Relaxed structures: Pnma GeS(100) on P63mc BeO(10-10)

3 cells of GeS(100) on 4 of BeO(10-10), with [001] along [0001]; the film is strained by −0.5% and −1.0% in the plane and +0.4% along its normal. The learned potential PET-MAD placed the film on the substrate, for up to three pairs of terminations. DFT then relaxed up to 6 Å on each side of the interface, with the rest of the substrate held and the rest of the film rigid, and the same atoms of each slab alone.

The strained slab of Pnma GeS(100) alone (30 Ge and 30 S atoms), relaxed in r2SCAN+rVV10:
60
Lattice="0 4.3662 0 -10.7548 0 0 0 0 38.4" pbc="T T F"
Ge -7.569 4.155 7.239
Ge -3.985 4.155 7.239
Ge -0.4 4.155 7.239
S -9.362 1.386 7.527
S -5.777 1.387 7.527
S -2.193 1.387 7.527
S -7.568 3.581 9.581
S -3.983 3.581 9.58
S -0.399 3.582 9.581
Ge -9.361 1.982 9.876
Ge -5.776 1.982 9.876
Ge -2.191 1.982 9.876
Ge -7.571 0.968 12.584
Ge -3.986 0.968 12.584
Ge -0.402 0.968 12.584
S -9.363 3.735 12.874
S -5.778 3.735 12.874
S -2.193 3.735 12.874
S -7.58 1.552 14.957
S -3.995 1.552 14.957
S -0.41 1.552 14.957
Ge -9.372 3.149 15.249
Ge -5.787 3.149 15.249
Ge -2.202 3.149 15.249
Ge -7.575 4.275 17.862
Ge -3.99 4.275 17.862
Ge -0.405 4.275 17.862
S -9.367 1.509 18.157
S -5.782 1.509 18.157
S -2.197 1.509 18.157
S -7.584 3.687 20.234
S -3.999 3.687 20.234
S -0.414 3.687 20.234
Ge -9.375 2.094 20.529
Ge -5.79 2.094 20.529
Ge -2.205 2.094 20.529
Ge -7.571 0.968 23.149
Ge -3.986 0.968 23.149
Ge -0.402 0.968 23.149
S -9.363 3.735 23.439
S -5.778 3.735 23.439
S -2.193 3.735 23.439
S -7.58 1.552 25.522
S -3.995 1.552 25.522
S -0.41 1.552 25.522
Ge -9.372 3.149 25.814
Ge -5.787 3.149 25.814
Ge -2.202 3.149 25.814
Ge -7.575 4.15 28.555
Ge -3.99 4.15 28.555
Ge -0.406 4.15 28.555
S -9.368 1.384 28.855
S -5.783 1.384 28.855
S -2.198 1.384 28.855
S -7.575 3.556 30.894
S -3.99 3.556 30.894
S -0.405 3.556 30.894
Ge -9.37 1.953 31.205
Ge -5.786 1.953 31.205
Ge -2.201 1.953 31.205
